Relaxed surfaces of H3Pd2Li2 (Cmmm)

Miller indices refer to the conventional cell with roughly a = 5.8 Å, b = 7.2 Å, c = 2.9 Å. A slab's termination, or an adsorbate's site, needn't be the most stable one. Unless it was free, the lattice is the bulk crystal's, which may come from another functional.

A (021) slab (30 H, 20 Li and 20 Pd atoms), relaxed in r2SCAN with the first 20 atoms held:
70
Lattice="5.4673 0 0 -0.7582 9.8686 0 0 0 25.5366" pbc="T T F"
H 0.287 1.905 11.643
H 3.021 1.905 11.643
H 4.198 4.373 11.643
H -0.092 6.84 11.643
H 2.641 6.84 11.643
H 1.085 9.307 11.643
Li 0.344 3.666 12.693
Li 2.699 8.6 12.693
Li 1.74 1.097 12.844
Pd 4.53 1.186 12.768
Pd 3.021 3.578 12.768
Li 4.094 6.032 12.844
Pd 1.417 6.12 12.768
Pd -0.091 8.512 12.768
H 3.354 0.391 13.894
H 1.797 2.858 13.894
H 4.531 2.858 13.894
H 0.241 5.325 13.894
H 1.418 7.792 13.894
H 4.152 7.792 13.894
H 0.282 0.17 7.29
H 3.542 5.696 7.416
H 4.463 2.772 7.507
H 1.292 7.751 7.512
Li 2.78 1.716 8.016
Li 1.011 4.112 8.15
Li -0.4 6.681 8.082
Li 3.396 9.007 8.103
Pd -0.015 1.613 8.322
Pd 3.782 4.193 8.316
Pd 2.288 6.532 8.318
Pd 0.691 9.151 8.321
H 1.38 0.867 9.218
H 0.969 5.844 9.34
H 4.104 0.828 9.369
H 2.59 3.331 9.35
H -0.604 8.249 9.367
Li 4.259 2.682 10.446
Li 1.119 7.608 10.431
Pd 3.007 0.188 10.51
Pd 1.489 2.635 10.505
Pd -0.101 5.146 10.516
Pd 3.816 7.561 10.519
Li 0.178 0.11 10.593
Li 2.581 5.077 10.555
Li 4.261 9.588 14.944
Pd 0.622 2.137 15.018
Li 1.858 4.622 14.981
Pd 4.539 4.553 15.021
Pd 2.95 7.064 15.032
Pd 1.432 9.51 15.026
Li 3.319 2.09 15.105
Li 0.18 7.016 15.091
H 5.042 1.45 16.17
H 3.469 3.854 16.197
H 1.849 6.367 16.187
H 0.336 8.87 16.168
H 3.059 8.833 16.319
Pd 3.749 0.548 17.216
Pd 2.149 3.168 17.219
Pd 0.656 5.505 17.22
Pd 4.454 8.086 17.214
Li 1.044 0.692 17.434
Li 3.428 5.586 17.387
Li 4.837 3.017 17.456
Li 1.659 7.983 17.52
H 3.143 1.947 18.024
H -0.025 6.926 18.03
H 0.895 4.003 18.122
H 4.158 9.529 18.246

A (201) slab (15 H, 10 Li and 10 Pd atoms), relaxed in r2SCAN:
35
Lattice="5.4673 0 0 0.666 5.4266 0 0 0 22.5309" pbc="T T F"
H 3.014 2.667 6.869
Li 4.346 1.209 7.049
Li 1.73 4.167 7.049
H 5.754 2.712 7.117
H 3.393 5.38 7.117
Pd 4.43 3.919 7.19
Pd 1.655 1.464 7.278
Pd 0.007 0.006 9.187
H 1.418 1.255 9.172
H 4.251 1.348 9.229
Li 5.712 2.79 9.17
H 1.856 4.055 9.229
Li 3.465 5.329 9.17
Pd 3.047 2.696 9.302
Pd 1.484 1.313 11.237
H 0 0 11.265
H 2.734 0 11.265
Li 4.201 1.431 11.265
H 0.333 2.713 11.265
Li 1.932 3.995 11.265
Pd 4.649 4.113 11.294
Pd 3.086 2.731 13.229
H 4.278 1.372 13.302
H 1.883 4.079 13.302
Pd 6.127 5.421 13.344
Li 2.668 0.097 13.361
Li 0.421 2.637 13.361
H 4.715 4.172 13.359
Pd 1.704 1.507 15.341
Pd 4.479 3.963 15.253
H 2.74 0.046 15.414
H 0.38 2.714 15.414
Li 4.404 1.26 15.482
Li 1.787 4.217 15.482
H 3.119 2.76 15.662

A (311) slab (42 H, 28 Li and 28 Pd atoms), relaxed in r2SCAN with the first 40 atoms held:
98
Lattice="7.3934 0 0 3.2186 10.4501 0 0 0 25.2851" pbc="T T F"
Pd 3.908 1.956 10.713
Li 4.79 4.485 10.651
Pd 5.518 7.181 10.713
Li 6.399 9.711 10.651
H 2.234 0.892 11.07
H 3.038 3.505 11.07
H 3.843 6.117 11.07
H 4.648 8.73 11.07
Pd 2.168 5.054 11.427
Pd 3.778 10.279 11.427
Li 1.286 2.524 11.49
Li 2.896 7.749 11.49
H 7.047 1.338 11.856
H 8.656 6.564 11.856
Li 5.414 0.153 12.223
Li 7.024 5.378 12.223
Pd 6.142 2.848 12.286
Pd 7.751 8.073 12.286
H 4.467 1.785 12.643
H 5.272 4.397 12.643
H 6.077 7.01 12.643
H 6.881 9.622 12.643
Pd 2.793 0.721 13
Pd 4.402 5.946 13
Li 3.52 3.417 13.062
Li 5.129 8.642 13.062
H 1.887 2.231 13.429
H 3.497 7.456 13.429
Li 7.648 1.045 13.795
Li 9.257 6.27 13.795
Pd 8.376 3.741 13.858
Pd 9.985 8.966 13.858
H 5.896 0.064 14.215
H 6.701 2.677 14.215
H 7.506 5.29 14.215
H 8.31 7.902 14.215
Pd 5.026 1.613 14.572
Li 5.754 4.309 14.634
Pd 6.636 6.838 14.572
Li 7.363 9.534 14.634
H 3.392 9.353 7.178
Li 7.681 2.734 7.423
Li 9.325 8.013 7.383
H 2.526 6.134 7.568
Pd 6.674 0.211 7.66
Pd 8.302 5.458 7.733
H 8.306 9.694 7.703
H 5.897 1.79 7.844
H 6.844 4.497 7.763
H 7.488 7.159 7.811
Li 4.111 0.893 8.175
Li 5.775 6.092 8.191
Pd 5.207 3.356 8.347
Pd 6.827 8.672 8.3
H 4.295 4.777 8.73
H 5.828 10.103 8.652
Li 4.177 8.879 8.881
Li 2.573 3.7 9.022
Pd 1.633 1.081 9.138
Pd 3.292 6.275 9.141
H 0.847 2.615 9.458
H 2.436 7.837 9.531
H 10.524 10.357 9.727
Li 6.427 1.644 9.906
Pd 7.357 4.152 9.917
Li 8.066 6.835 9.85
Pd 8.946 9.38 9.944
H 4.804 0.45 10.306
H 6.466 5.672 10.315
H 4.077 3.122 14.971
H 5.74 8.344 14.979
Pd 4.817 9.864 15.341
Li 2.478 1.959 15.435
Pd 3.186 4.642 15.368
Li 4.117 7.15 15.379
H 3.239 8.887 15.558
H 0.715 0.957 15.755
H 2.304 6.18 15.827
Pd 7.252 2.52 16.144
Pd 8.911 7.714 16.147
Li 7.971 5.095 16.263
Li 9.585 10.365 16.405
H 6.249 4.018 16.555
H 7.934 9.142 16.633
Pd 5.336 5.438 16.938
Pd 3.717 0.123 16.986
Li 4.769 2.703 17.094
Li 6.433 7.902 17.11
H 4.646 7.004 17.441
H 3.056 1.636 17.474
H 3.7 4.298 17.523
Pd 2.242 3.336 17.552
Pd 3.87 8.583 17.625
H 5.456 9.551 17.582
H 8.017 2.66 17.717
Li 1.219 0.781 17.902
Li 2.863 6.06 17.862
H 10.37 9.892 18.107

A (100) slab (24 H, 16 Li and 16 Pd atoms), relaxed in r2SCAN with the first 22 atoms held:
56
Lattice="5.747 0 0 0 7.2457 0 0 0 25.9481" pbc="T T F"
H 1.437 1.811 11.516
H 4.31 1.811 11.516
Pd 1.437 3.623 11.471
Pd 4.31 3.623 11.471
H 1.437 5.434 11.516
H 4.31 5.434 11.516
Pd 1.437 0 11.56
Pd 4.31 0 11.56
H 0 0 12.974
H 2.874 0 12.974
Li 0 1.933 12.974
Li 2.874 1.933 12.974
Li 0 5.313 12.974
Li 2.874 5.313 12.974
Pd 1.437 0 14.388
Pd 4.31 0 14.388
H 1.437 1.811 14.433
H 4.31 1.811 14.433
H 1.437 5.434 14.433
H 4.31 5.434 14.433
Pd 1.437 3.623 14.477
Pd 4.31 3.623 14.477
Li 0 1.915 7.231
Li 0 5.331 7.231
H 0 0 7.505
H 1.561 1.797 8.437
H 4.186 1.797 8.437
H 1.561 5.448 8.437
H 4.186 5.448 8.437
Pd 1.494 0 8.459
Pd 4.253 0 8.459
Pd 1.503 3.623 8.597
Pd 4.244 3.623 8.597
H 0 3.623 9.492
Li 0 1.674 9.96
Li 2.874 1.694 10.007
Li 0 5.572 9.96
Li 2.874 5.551 10.007
H 2.874 3.623 10.186
H 0 3.623 15.762
Li 0 1.694 15.941
Li 0 5.551 15.941
Li 2.874 1.674 15.988
Li 2.874 5.572 15.988
H 2.874 3.623 16.456
Pd 1.371 3.623 17.351
Pd 4.376 3.623 17.351
Pd 1.379 0 17.489
Pd 4.368 0 17.489
H 1.313 1.797 17.511
H 4.434 1.797 17.511
H 1.313 5.448 17.511
H 4.434 5.448 17.511
H 2.874 0 18.443
Li 2.874 1.915 18.717
Li 2.874 5.331 18.717
